Relaxed structures from a DFT study of an O vacancy near the interface of SiO2 on the polar faces of GaN

They can include metastable forms and reference structures, such as a clean host or a free molecule. Learned potentials proposed many of the starting structures, and made any amorphous part.

A periodic cell (Ga158H12N150O145Si66, charge +2), relaxed in HSE06:
531
Lattice="11.0371 11.4701 0 -11.9201 11.4701 0 0.483 -0.349 25.1699" pbc="T T T"
N -9.174 8.855 0.443
N -3.036 7.211 0.531
N 2.286 8.86 0.464
N -3.457 18.717 0.46
N -6.896 11.13 0.622
N 4.55 11.118 0.633
N -2.108 4.179 0.691
N 3.215 5.745 0.715
N 0.106 6.485 0.725
N -6.078 8.022 0.71
N 5.406 8.027 0.696
N 7.719 10.385 0.737
N -2.543 15.678 0.699
N -5.676 16.369 0.741
N 2.78 17.207 0.729
N -0.32 17.961 0.722
N 0.989 3.466 0.832
N -0.784 9.573 0.846
N -10.043 11.936 0.817
N 9.833 12.615 0.773
N 5.797 16.357 0.762
N -1.215 21.044 0.779
N -3.77 10.364 0.867
N 1.424 11.94 0.881
N -1.623 12.676 0.919
N -4.731 13.41 0.906
N 6.73 13.408 0.896
N 0.563 14.948 0.867
N -7.822 14.203 0.966
N 3.66 14.198 0.996
Ga 4.051 9.348 1.25
Ga -7.408 9.36 1.236
Ga -3.911 16.929 1.245
Ga -1.662 19.21 1.248
Ga -3.475 5.437 1.28
Ga 1.865 7.067 1.275
Ga -1.238 7.744 1.268
Ga -4.29 8.558 1.346
Ga 7.197 8.558 1.304
Ga -10.445 10.093 1.307
Ga 1.008 10.099 1.348
Ga 1.443 18.538 1.277
Ga 0.536 1.692 1.45
Ga 2.748 4.002 1.43
Ga -0.37 4.745 1.365
Ga 4.989 6.21 1.373
Ga -5.169 11.599 1.401
Ga 6.288 11.602 1.373
Ga -8.213 12.366 1.357
Ga 3.245 12.369 1.391
Ga -2.954 13.924 1.443
Ga 8.517 13.893 1.406
Ga -0.8 16.221 1.371
Ga 4.551 17.683 1.391
Ga -2.036 10.904 1.508
Ga 9.44 10.873 1.464
Ga 0.101 13.188 1.521
Ga -6.049 14.67 1.521
Ga 2.315 15.474 1.456
Ga 5.423 14.671 1.552
N 7.192 8.555 3.25
N -7.391 9.322 3.23
N 4.084 9.322 3.234
N -3.863 16.983 3.238
N -1.67 19.256 3.23
N -0.343 4.721 3.32
N -3.424 5.489 3.266
N 4.982 6.264 3.309
N 1.889 7.051 3.253
N -1.236 7.777 3.255
N -4.294 8.536 3.295
N 1.015 10.074 3.302
N 6.308 11.589 3.331
N -8.256 12.364 3.33
N -0.775 16.202 3.324
N 4.544 17.727 3.329
N 1.457 18.521 3.255
N 0.572 21.545 3.267
N 0.556 1.672 3.373
N 2.752 3.98 3.363
N 9.408 10.847 3.374
N -2.067 10.852 3.429
N -5.175 11.597 3.355
N 3.231 12.365 3.36
N 0.135 13.155 3.437
N -2.974 13.92 3.392
N 8.513 13.894 3.357
N -6.057 14.67 3.432
N 2.324 15.451 3.387
N 5.427 14.661 3.461
Ga 3.209 5.776 3.94
Ga 0.111 6.524 3.906
Ga -2.978 7.257 3.949
Ga -6.069 8.051 3.936
Ga 5.413 8.056 3.917
Ga -9.134 8.82 3.931
Ga 2.34 8.817 3.944
Ga -0.321 17.999 3.904
Ga -3.414 18.741 3.925
Ga -1.183 21.016 3.94
Ga 0.986 3.466 3.986
Ga -2.112 4.229 3.965
Ga -5.165 4.998 4.002
Ga -0.747 9.543 3.958
Ga -3.849 10.318 3.979
Ga 7.632 10.322 3.973
Ga -6.941 11.084 3.961
Ga 4.54 11.083 3.972
Ga -10.024 11.853 3.954
Ga 1.461 11.852 3.986
Ga -1.64 12.648 4.033
Ga 9.838 12.636 4.022
Ga -4.734 13.378 4.008
Ga 6.752 13.369 4.015
Ga -7.841 14.155 3.989
Ga 3.64 14.154 4.028
Ga 0.555 14.951 4.009
Ga -2.549 15.722 3.96
Ga -5.605 16.475 3.969
Ga 2.773 17.244 3.963
N 0.992 3.448 5.925
N -2.113 4.221 5.92
N 3.23 5.765 5.882
N 0.124 6.516 5.876
N -2.974 7.261 5.912
N -6.053 8.043 5.907
N 5.432 8.053 5.888
N -9.128 8.826 5.89
N 2.353 8.825 5.903
N -0.732 9.551 5.908
N -3.843 10.314 5.931
N 7.643 10.325 5.927
N -6.933 11.084 5.922
N 4.554 11.087 5.935
N 1.459 11.848 5.936
N -10.032 11.853 5.913
N -4.743 13.383 5.941
N -7.838 14.16 5.936
N 0.562 14.931 5.938
N -2.546 15.717 5.909
N -5.61 16.473 5.914
N 5.867 16.463 5.948
N 2.791 17.229 5.907
N -0.311 17.993 5.875
N -3.412 18.749 5.886
N -1.178 21.03 5.893
N -1.632 12.632 5.976
N 9.846 12.623 5.968
N 6.746 13.377 5.956
N 3.645 14.158 5.977
Ga 2.759 3.992 6.524
Ga -0.34 4.729 6.52
Ga 1.903 7.033 6.501
Ga -1.211 7.785 6.542
Ga -2.064 10.816 6.547
Ga -8.265 12.361 6.537
Ga -2.978 13.922 6.533
Ga -6.056 14.685 6.541
Ga -0.769 16.2 6.529
Ga 1.47 18.505 6.508
Ga -1.646 19.258 6.53
Ga 0.588 1.662 6.579
Ga -3.42 5.494 6.612
Ga 4.989 6.269 6.554
Ga -4.288 8.538 6.576
Ga 7.194 8.543 6.564
Ga -7.365 9.306 6.575
Ga 4.116 9.308 6.578
Ga 1.014 10.077 6.58
Ga 9.419 10.817 6.567
Ga -5.161 11.595 6.563
Ga 6.319 11.595 6.585
Ga 3.215 12.356 6.574
Ga 0.155 13.141 6.572
Ga 8.507 13.904 6.57
Ga 5.428 14.677 6.579
Ga 2.315 15.46 6.571
Ga -3.862 16.979 6.581
Ga 4.546 17.734 6.585
Ga 0.575 21.544 6.563
N 1.926 7.036 8.43
N 1.5 18.506 8.436
N 2.744 4.01 8.459
N -0.35 4.716 8.465
N 5 6.265 8.517
N -1.217 7.791 8.496
N -4.272 8.539 8.541
N 7.208 8.545 8.527
N -2.04 10.803 8.494
N 9.444 10.804 8.526
N -5.145 11.598 8.518
N 6.334 11.598 8.546
N -8.261 12.364 8.489
N 3.217 12.354 8.531
N 0.175 13.129 8.527
N -2.99 13.917 8.459
N 8.506 13.886 8.512
N -6.064 14.691 8.487
N 5.427 14.678 8.533
N 2.292 15.467 8.512
N -0.768 16.175 8.471
N -3.877 16.973 8.544
N 4.559 17.726 8.549
N -1.647 19.258 8.483
N 0.584 21.545 8.539
N 0.608 1.657 8.563
N -3.432 5.48 8.585
N -7.344 9.304 8.55
N 4.134 9.307 8.56
N 1.019 10.083 8.554
Ga 0.155 6.519 9.002
Ga -1.644 12.635 9.009
Ga -7.855 14.192 9.04
Ga -0.271 17.978 8.994
Ga 1.002 3.498 9.111
Ga 2.332 8.786 9.137
Ga -6.918 11.121 9.115
Ga 9.833 12.611 9.101
Ga -4.745 13.408 9.117
Ga 3.623 14.184 9.079
Ga -2.537 15.682 9.118
Ga 1.902 20.253 9.147
Ga -2.098 4.189 9.168
Ga 3.227 5.772 9.151
Ga -2.962 7.265 9.208
Ga -6.009 8.013 9.209
Ga 5.472 8.012 9.19
Ga -0.73 9.539 9.203
Ga -3.797 10.328 9.162
Ga 7.675 10.321 9.178
Ga 4.562 11.12 9.151
Ga -9.977 11.833 9.191
Ga 1.471 11.855 9.232
Ga 6.741 13.399 9.178
Ga 0.545 14.918 9.188
Ga -5.644 16.445 9.22
Ga 2.783 17.232 9.187
Ga -3.396 18.742 9.188
Ga -1.157 20.995 9.216
Ga 5.829 16.442 9.267
N 0.212 6.519 10.872
N -1.676 12.646 10.885
N -7.915 14.224 10.924
N -0.198 17.97 10.858
N 9.866 12.603 11.042
N 3.57 14.208 10.964
N 0.951 3.501 11.113
N -2.106 4.14 11.121
N 3.241 5.773 11.073
N -9.093 8.801 11.101
N 2.369 8.791 11.088
N 7.734 10.338 11.12
N -3.726 10.354 11.109
N -6.928 11.144 11.095
N -4.783 13.416 11.066
N 6.723 13.395 11.138
N -2.55 15.667 11.056
N 2.797 17.225 11.111
N -2.961 7.243 11.194
N -5.983 8.043 11.224
N 5.493 8.033 11.213
N -0.686 9.482 11.244
N 4.562 11.124 11.165
N 0.473 14.884 11.212
N -5.688 16.416 11.233
N -3.396 18.728 11.17
N -1.103 20.924 11.23
N -9.952 11.862 11.288
N 1.498 11.862 11.289
N 5.78 16.413 11.29
Ga 0.582 1.679 11.426
Ga -7.334 9.336 11.468
Ga 4.125 9.307 11.454
Ga -0.368 4.842 11.607
Ga -2.987 13.877 11.648
Ga -0.801 16.297 11.592
Ga -1.13 7.602 11.66
Ga -1.936 10.905 11.671
Ga -5.105 11.619 11.685
Ga -8.132 12.518 11.734
Ga 3.31 12.5 11.746
Ga 0 13.032 11.703
Ga -6.182 14.582 11.702
Ga 5.296 14.568 11.746
Ga -1.549 19.043 11.656
Ga 2.758 4.015 11.755
Ga -3.446 5.421 11.795
Ga 1.897 6.988 11.771
Ga 9.525 10.81 11.752
Ga 6.38 11.599 11.752
Ga 8.509 13.825 11.793
Ga 2.29 15.455 11.792
Ga -3.886 16.903 11.756
Ga 1.465 18.46 11.785
Ga 4.926 6.251 11.931
Ga -4.201 8.61 11.886
Ga 7.272 8.589 11.859
Ga 1.092 10.025 11.921
Ga 0.658 21.478 11.948
Ga 4.469 17.747 11.984
O -1.281 17.508 13.039
O -0.818 5.959 13.092
O -0.957 11.806 13.174
O -7.05 13.527 13.194
O 4.464 13.468 13.224
H 2.699 3.912 13.282
H 1.676 6.906 13.281
H 2.321 15.381 13.321
H 1.241 18.431 13.3
O -5.28 11.304 13.424
O -2.969 13.47 13.413
O 10.075 11.166 13.48
O 6.435 11.377 13.538
O -3.722 16.768 13.548
O -3.275 5.249 13.58
O 8.469 13.255 13.552
O -4.066 8.948 13.672
O 7.353 8.908 13.685
O -10.034 9.753 13.709
O 1.435 9.758 13.674
O 4.774 6.332 13.752
O 4.265 18.006 13.795
Si -2.094 12.406 14.238
Si -2.302 17.05 14.227
Si -1.849 5.485 14.268
Si -4.403 10.366 14.386
Si 9.289 12.194 14.418
Si 6.933 10.222 14.494
O -2.98 11.13 14.722
O 3.191 8.091 14.826
Si 4.524 13.85 14.825
Si -6.978 13.895 14.802
O 5.639 15.044 14.91
O -5.871 15.097 14.874
O -1.368 4.105 14.955
Si -9.179 9.507 15.043
Si 2.325 9.451 14.961
O -7.955 10.584 15.005
O -1.75 15.741 14.963
Si 3.901 6.656 15.068
O 3.393 10.677 15.109
Si 3.435 18.161 15.175
O -2.308 18.321 15.235
O 2.543 19.515 15.151
O 2.769 5.485 15.287
O -1.817 6.706 15.33
O 3.075 14.338 15.334
O -8.42 14.4 15.327
O 2.393 16.908 15.317
O 8.339 10.954 15.359
O -0.882 1.526 15.518
O -1.345 13.157 15.455
O 0.964 3.419 15.673
O 5.89 10.105 15.714
O -5.369 10.247 15.695
O -6.53 12.652 15.716
O 0.552 14.941 15.676
O 4.983 12.618 15.761
Si -0.593 3.094 15.943
Si 2.456 4.02 15.912
Si -1.017 14.674 15.923
Si 2.062 15.454 15.928
Si -6.743 11.061 15.974
O -4.561 17.328 16.007
O -4.075 5.746 16.077
Si 4.623 11.071 16.075
Si -5.153 15.796 16.149
Si 6.344 15.704 16.216
O 1.484 9.373 16.319
Si -3.451 18.481 16.349
O 8.065 8.597 16.402
O 0.958 21.226 16.375
O 4.767 6.783 16.47
Si -2.931 6.861 16.479
O -6.683 6.739 16.555
O -3.267 8.444 16.673
O -4.016 14.794 16.689
Si 8.762 10.007 16.772
O 7.432 14.65 16.78
O -0.982 9.818 16.903
O -1.577 21.362 16.915
O -6.302 15.938 17.287
O 5.174 15.857 17.325
O -1.139 3.234 17.477
O 2.555 4.152 17.495
Si 0.482 9.515 17.548
Si -2.471 9.6 17.506
O -7.213 10.79 17.495
O -1.562 14.835 17.456
O 2.199 15.543 17.511
O 4.293 10.85 17.627
Si -0.095 21.142 17.575
O -3.339 10.959 17.679
Si 5.247 5.966 17.805
O -2.878 18.167 17.823
O -2.348 6.389 17.909
Si 4.838 17.355 17.868
Si -3.093 14.713 18.024
Si -2.654 3.099 18.098
O 8.122 10.69 18.061
O -0.031 19.697 18.314
O 0.501 8.129 18.397
O 0.956 10.74 18.518
O 6.563 6.478 18.646
O -4.86 6.346 18.709
O -10.901 10.857 18.672
O 4.026 5.886 18.846
O -3.353 13.33 18.805
Si 2.75 4.889 18.899
O 8.195 13.161 18.873
Si 2.302 16.32 18.902
O 3.63 17.25 18.93
O -2.162 9.144 19.031
Si -6.988 11.281 19.017
Si -3.867 11.804 18.977
O -3.518 15.942 19.009
Si -3.811 17.54 18.994
O -3.099 4.271 19.133
Si -3.331 5.887 19.096
O -5.453 11.733 19.142
O 1.029 17.304 19.106
Si 4.499 11.272 19.177
O 1.451 5.769 19.28
Si 7.651 11.69 19.261
O -7.867 12.622 19.262
O 6.063 11.624 19.398
O 3.648 12.63 19.421
Si 0.544 18.783 19.536
Si 0.983 7.264 19.677
O 3.039 3.683 19.909
O -7.408 10.04 19.999
Si 0.776 11.285 20.041
O 2.416 15.118 19.957
O 4.048 9.992 20.083
Si -10.721 11.437 20.181
O 1.216 12.83 20.241
O 1.815 19.554 20.157
O 1.741 1.477 20.279
O 2.261 8.005 20.333
O -3.281 11.117 20.329
Si -8.687 13.604 20.257
Si 2.669 13.572 20.323
Si -2.053 10.075 20.358
O -3.336 18.225 20.374
O -2.874 6.551 20.487
O -0.755 11.026 20.452
O -0.666 18.551 20.608
O -0.256 7.101 20.724
O 8.272 11.192 20.687
Si -8.583 9.37 20.902
Si 2.87 9.346 20.998
O -9.742 10.49 21.027
O 10.817 11.426 20.961
O 1.695 10.448 21.066
Si -2.118 18.877 21.209
O -2.267 20.496 21.228
Si -1.733 7.339 21.325
O -2.036 8.926 21.481
Si 9.552 10.602 21.454
O -7.866 13.698 21.638
O 3.418 13.718 21.746
O 4.831 11.548 22.347
O -8.235 8.881 22.415
O -6.573 11.514 22.37
O 3.256 8.954 22.537
O -2.27 18.274 22.727
Si -7.07 12.963 22.809
Si 4.331 12.989 22.836
O -1.846 6.756 22.855
O 9.559 10.857 23.175
O -5.781 8.968 23.439
O 4.944 4.52 23.495
O -0.416 4.606 23.546
O 1.12 7.658 23.536
O 5.808 9.002 23.462
O 4.494 16.008 23.488
O -0.884 16.112 23.535
O 0.691 19.12 23.52
O -1.72 2.28 23.55
O -3.132 4.442 23.648
O 2.339 5.062 23.561
O 6.993 6.637 23.634
O -5.875 13.724 23.6
O -2.138 13.728 23.619
O 5.552 13.742 23.593
O -3.555 15.93 23.64
O 1.892 16.506 23.574
O 1.1 1.092 23.654
O -4.529 6.575 23.679
O 8.45 8.693 23.703
O 4.283 6.94 23.813
Si 2.273 8.713 23.825
O -9.78 10.176 23.847
Ga -5.874 10.707 23.808
Ga 5.433 10.718 23.819
O -4.134 11.23 23.834
O 7.185 11.284 23.826
O 0.664 12.667 23.763
O 3.797 18.414 23.84
Si 1.898 20.137 23.764
Ga 0.769 5.907 23.932
O -3.185 8.642 23.857
O 1.623 10.209 23.907
O -1.579 10.659 23.852
O -8.253 12.555 23.919
Ga 0.337 17.368 23.932
Si -3.368 18.548 23.883
Ga -0.64 0.96 24.003
Si -1.701 3.808 24.039
Si -2.975 7.058 23.966
O 3.239 12.505 24.004
Si -2.131 15.265 24.046
Ga -5.311 15.482 23.966
Ga 6.147 15.5 23.981
Si 3.787 5.404 24.088
Si -5.762 7.569 24.114
Si 5.736 7.581 24.102
Si 8.267 10.197 24.147
Ga -1.085 12.375 24.113
Si 3.333 16.867 24.104
Si -9.592 11.727 24.23
Si -3.041 10.172 24.27
Si 1.845 11.755 24.297
H -0.711 20.731 24.93
H 1.495 3.105 24.98
H -0.351 9.349 25.002
H 7.148 13.04 25.044
H 1.061 14.535 25.016
H -4.276 13.019 25.053
H -7.256 13.869 25.122
H 4.232 13.861 25.153
